Relaxed structures from a DFT study of AlI2 adsorbed on Cu(111)

They can include metastable forms and reference structures, such as a clean host or a free molecule. Learned potentials proposed many of the starting structures, and made any amorphous part.

A slab (AlCu64I2), relaxed in rev-vdW-DF2 with the first 32 atoms held:
67
Lattice="10.2041 0 0 -5.102 8.837 0 0 0 22.5" pbc="T T F"
Cu 1.276 0.736 6
Cu 3.826 0.736 6
Cu 6.378 0.736 6
Cu 8.929 0.736 6
Cu 0 2.946 6
Cu 2.551 2.946 6
Cu 5.102 2.946 6
Cu 7.653 2.946 6
Cu -1.276 5.155 6
Cu 1.275 5.155 6
Cu 3.826 5.155 6
Cu 6.378 5.155 6
Cu -2.551 7.364 6
Cu 0 7.364 6
Cu 2.551 7.364 6
Cu 5.102 7.364 6
Cu 0 0 8.083
Cu 2.551 0 8.083
Cu 5.102 0 8.083
Cu 7.653 0 8.083
Cu -1.276 2.209 8.083
Cu 1.275 2.209 8.083
Cu 3.826 2.209 8.083
Cu 6.378 2.209 8.083
Cu -2.551 4.418 8.083
Cu 0 4.418 8.083
Cu 2.551 4.418 8.083
Cu 5.102 4.418 8.083
Cu -3.827 6.628 8.083
Cu -1.276 6.628 8.083
Cu 1.276 6.628 8.083
Cu 3.826 6.628 8.083
Cu -0.033 1.492 10.149
Cu -1.296 3.703 10.148
Cu 1.252 3.703 10.117
Cu -0.034 5.911 10.134
Cu -1.307 8.118 10.146
Cu 1.246 8.119 10.149
Cu 2.517 1.494 10.156
Cu 5.069 1.506 10.169
Cu 7.624 1.491 10.151
Cu 3.788 3.704 10.172
Cu 6.334 3.7 10.163
Cu -2.578 5.907 10.154
Cu 2.529 5.903 10.166
Cu 5.065 5.906 10.162
Cu -3.858 8.122 10.153
Cu 3.794 8.118 10.15
Cu 3.784 0.736 12.198
Cu 1.226 0.753 12.234
Cu 6.347 0.755 12.218
Cu 8.885 0.758 12.219
Cu 2.485 2.938 12.213
Cu -0.048 2.953 12.216
Cu 7.626 2.965 12.209
Cu -1.308 5.177 12.243
Cu 1.212 5.217 12.183
Cu 6.36 5.193 12.2
Cu -2.589 7.387 12.215
Cu -0.04 7.394 12.216
Cu 2.509 7.404 12.222
Cu 5.065 7.404 12.21
Cu 5.075 2.959 12.255
Cu 3.794 5.212 12.255
Al 1.133 3.822 14.163
I 4.001 3.782 14.657
I 0.234 3.88 16.491

A slab (AlCu64I2), relaxed in rev-vdW-DF2 with the first 32 atoms held:
67
Lattice="10.2041 0 0 -5.102 8.837 0 0 0 22.5" pbc="T T F"
Cu 1.276 0.736 6
Cu 3.826 0.736 6
Cu 6.378 0.736 6
Cu 8.929 0.736 6
Cu 0 2.946 6
Cu 2.551 2.946 6
Cu 5.102 2.946 6
Cu 7.653 2.946 6
Cu -1.276 5.155 6
Cu 1.275 5.155 6
Cu 3.826 5.155 6
Cu 6.378 5.155 6
Cu -2.551 7.364 6
Cu 0 7.364 6
Cu 2.551 7.364 6
Cu 5.102 7.364 6
Cu 0 0 8.083
Cu 2.551 0 8.083
Cu 5.102 0 8.083
Cu 7.653 0 8.083
Cu -1.276 2.209 8.083
Cu 1.275 2.209 8.083
Cu 3.826 2.209 8.083
Cu 6.378 2.209 8.083
Cu -2.551 4.418 8.083
Cu 0 4.418 8.083
Cu 2.551 4.418 8.083
Cu 5.102 4.418 8.083
Cu -3.827 6.628 8.083
Cu -1.276 6.628 8.083
Cu 1.276 6.628 8.083
Cu 3.826 6.628 8.083
Cu 2.515 1.495 10.148
Cu 1.237 3.694 10.137
Cu 3.792 3.701 10.149
Cu -0.025 5.915 10.117
Cu -0.037 1.498 10.151
Cu 5.082 1.485 10.169
Cu 7.61 1.482 10.163
Cu -1.304 3.707 10.154
Cu 6.348 3.702 10.153
Cu -2.581 5.909 10.15
Cu 2.514 5.924 10.165
Cu 5.07 5.91 10.154
Cu -3.856 8.12 10.152
Cu -1.306 8.117 10.154
Cu 1.24 8.115 10.171
Cu 3.786 8.122 10.161
Cu 1.232 0.763 12.216
Cu 3.763 0.77 12.199
Cu 8.908 0.777 12.204
Cu -0.04 2.973 12.235
Cu 2.513 2.966 12.219
Cu 5.061 2.976 12.216
Cu 7.614 2.979 12.206
Cu 1.25 5.144 12.186
Cu -1.329 5.177 12.218
Cu 3.797 5.169 12.217
Cu 6.338 5.177 12.218
Cu -2.602 7.388 12.241
Cu -0.081 7.384 12.211
Cu 2.539 7.38 12.249
Cu 5.077 7.386 12.211
Cu 6.337 0.78 12.261
Al 0.004 5.816 14.171
I 1.441 8.274 14.657
I -0.444 4.955 16.471

A slab (AlCu64I2), relaxed in rev-vdW-DF2 with the first 32 atoms held:
67
Lattice="10.2041 0 0 -5.102 8.837 0 0 0 22.5" pbc="T T F"
Cu 1.276 0.736 6
Cu 3.826 0.736 6
Cu 6.378 0.736 6
Cu 8.929 0.736 6
Cu 0 2.946 6
Cu 2.551 2.946 6
Cu 5.102 2.946 6
Cu 7.653 2.946 6
Cu -1.276 5.155 6
Cu 1.275 5.155 6
Cu 3.826 5.155 6
Cu 6.378 5.155 6
Cu -2.551 7.364 6
Cu 0 7.364 6
Cu 2.551 7.364 6
Cu 5.102 7.364 6
Cu 0 0 8.083
Cu 2.551 0 8.083
Cu 5.102 0 8.083
Cu 7.653 0 8.083
Cu -1.276 2.209 8.083
Cu 1.275 2.209 8.083
Cu 3.826 2.209 8.083
Cu 6.378 2.209 8.083
Cu -2.551 4.418 8.083
Cu 0 4.418 8.083
Cu 2.551 4.418 8.083
Cu 5.102 4.418 8.083
Cu -3.827 6.628 8.083
Cu -1.276 6.628 8.083
Cu 1.276 6.628 8.083
Cu 3.826 6.628 8.083
Cu -0.031 1.494 10.144
Cu 2.524 1.491 10.14
Cu 6.345 3.695 10.146
Cu -0.035 5.904 10.148
Cu -1.304 8.121 10.141
Cu 1.246 8.117 10.138
Cu 3.807 8.122 10.136
Cu 5.076 1.487 10.155
Cu 7.614 1.487 10.153
Cu -1.306 3.713 10.164
Cu 1.239 3.705 10.162
Cu 3.797 3.711 10.164
Cu -2.571 5.906 10.163
Cu 2.514 5.896 10.156
Cu 5.062 5.916 10.159
Cu -3.872 8.117 10.159
Cu 2.528 7.386 12.142
Cu 1.241 0.775 12.205
Cu 3.778 0.766 12.223
Cu 8.892 0.785 12.194
Cu -0.049 2.952 12.206
Cu 2.513 2.955 12.207
Cu 5.066 2.961 12.217
Cu 7.599 2.96 12.211
Cu 3.794 5.146 12.249
Cu 1.222 5.153 12.229
Cu 6.343 5.164 12.194
Cu -2.594 7.403 12.192
Cu -0.057 7.406 12.182
Cu 5.092 7.408 12.243
Cu 6.332 0.768 12.26
Cu -1.345 5.169 12.261
Al 1.308 8.151 14.242
I 3.892 6.688 14.604
I -0.126 5.671 14.682

A slab (AlCu64I2), relaxed in rev-vdW-DF2 with the first 32 atoms held:
67
Lattice="10.2041 0 0 -5.102 8.837 0 0 0 22.5" pbc="T T F"
Cu 1.276 0.736 6
Cu 3.826 0.736 6
Cu 6.378 0.736 6
Cu 8.929 0.736 6
Cu 0 2.946 6
Cu 2.551 2.946 6
Cu 5.102 2.946 6
Cu 7.653 2.946 6
Cu -1.276 5.155 6
Cu 1.275 5.155 6
Cu 3.826 5.155 6
Cu 6.378 5.155 6
Cu -2.551 7.364 6
Cu 0 7.364 6
Cu 2.551 7.364 6
Cu 5.102 7.364 6
Cu 0 0 8.083
Cu 2.551 0 8.083
Cu 5.102 0 8.083
Cu 7.653 0 8.083
Cu -1.276 2.209 8.083
Cu 1.275 2.209 8.083
Cu 3.826 2.209 8.083
Cu 6.378 2.209 8.083
Cu -2.551 4.418 8.083
Cu 0 4.418 8.083
Cu 2.551 4.418 8.083
Cu 5.102 4.418 8.083
Cu -3.827 6.628 8.083
Cu -1.276 6.628 8.083
Cu 1.276 6.628 8.083
Cu 3.826 6.628 8.083
Cu 7.618 1.486 10.147
Cu -1.306 3.699 10.137
Cu 1.255 3.704 10.135
Cu 6.348 3.704 10.14
Cu 2.519 5.913 10.144
Cu 5.075 5.91 10.14
Cu -1.309 8.114 10.147
Cu -0.037 1.477 10.155
Cu 2.511 1.497 10.16
Cu 5.082 1.487 10.163
Cu 3.781 3.699 10.158
Cu -2.577 5.906 10.156
Cu -0.041 5.906 10.155
Cu -3.856 8.129 10.165
Cu 1.245 8.131 10.164
Cu 3.79 8.123 10.162
Cu -0.024 2.966 12.139
Cu 1.242 0.728 12.249
Cu 3.791 0.746 12.195
Cu 8.875 0.735 12.23
Cu 2.541 2.99 12.242
Cu 5.059 2.985 12.191
Cu 7.595 2.988 12.179
Cu 1.239 5.203 12.194
Cu 3.791 5.194 12.205
Cu 6.328 5.184 12.224
Cu -2.587 7.379 12.218
Cu -0.054 7.379 12.213
Cu 2.502 7.371 12.206
Cu 5.064 7.373 12.208
Cu 6.308 0.751 12.259
Cu -1.321 5.185 12.267
Al -1.243 3.718 14.24
I 1.346 2.272 14.605
I 7.539 1.241 14.686

A slab (AlCu64I2), relaxed in rev-vdW-DF2 with the first 32 atoms held:
67
Lattice="10.2041 0 0 -5.102 8.837 0 0 0 22.5" pbc="T T F"
Cu 1.276 0.736 6
Cu 3.826 0.736 6
Cu 6.378 0.736 6
Cu 8.929 0.736 6
Cu 0 2.946 6
Cu 2.551 2.946 6
Cu 5.102 2.946 6
Cu 7.653 2.946 6
Cu -1.276 5.155 6
Cu 1.275 5.155 6
Cu 3.826 5.155 6
Cu 6.378 5.155 6
Cu -2.551 7.364 6
Cu 0 7.364 6
Cu 2.551 7.364 6
Cu 5.102 7.364 6
Cu 0 0 8.083
Cu 2.551 0 8.083
Cu 5.102 0 8.083
Cu 7.653 0 8.083
Cu -1.276 2.209 8.083
Cu 1.275 2.209 8.083
Cu 3.826 2.209 8.083
Cu 6.378 2.209 8.083
Cu -2.551 4.418 8.083
Cu 0 4.418 8.083
Cu 2.551 4.418 8.083
Cu 5.102 4.418 8.083
Cu -3.827 6.628 8.083
Cu -1.276 6.628 8.083
Cu 1.276 6.628 8.083
Cu 3.826 6.628 8.083
Cu -0.036 1.495 10.148
Cu -1.313 3.694 10.137
Cu 1.241 3.7 10.149
Cu -2.576 5.915 10.117
Cu 2.531 1.484 10.169
Cu 5.06 1.482 10.163
Cu 7.617 1.497 10.151
Cu 3.797 3.701 10.153
Cu 6.35 3.707 10.155
Cu -0.036 5.924 10.165
Cu 2.519 5.91 10.154
Cu 5.073 5.909 10.151
Cu -3.856 8.117 10.153
Cu -1.31 8.115 10.171
Cu 1.235 8.122 10.161
Cu 3.797 8.12 10.153
Cu 1.213 0.769 12.199
Cu 6.357 0.777 12.204
Cu 8.886 0.763 12.216
Cu -0.037 2.966 12.219
Cu 2.51 2.976 12.217
Cu 5.064 2.979 12.207
Cu 7.614 2.973 12.235
Cu -1.301 5.144 12.186
Cu 1.247 5.168 12.217
Cu 3.788 5.177 12.218
Cu 6.325 5.176 12.22
Cu -2.631 7.383 12.209
Cu -0.012 7.379 12.25
Cu 2.526 7.385 12.211
Cu 5.052 7.387 12.242
Cu 3.787 0.779 12.262
Al -2.542 5.82 14.171
I -1.111 8.274 14.662
I 7.21 4.937 16.462
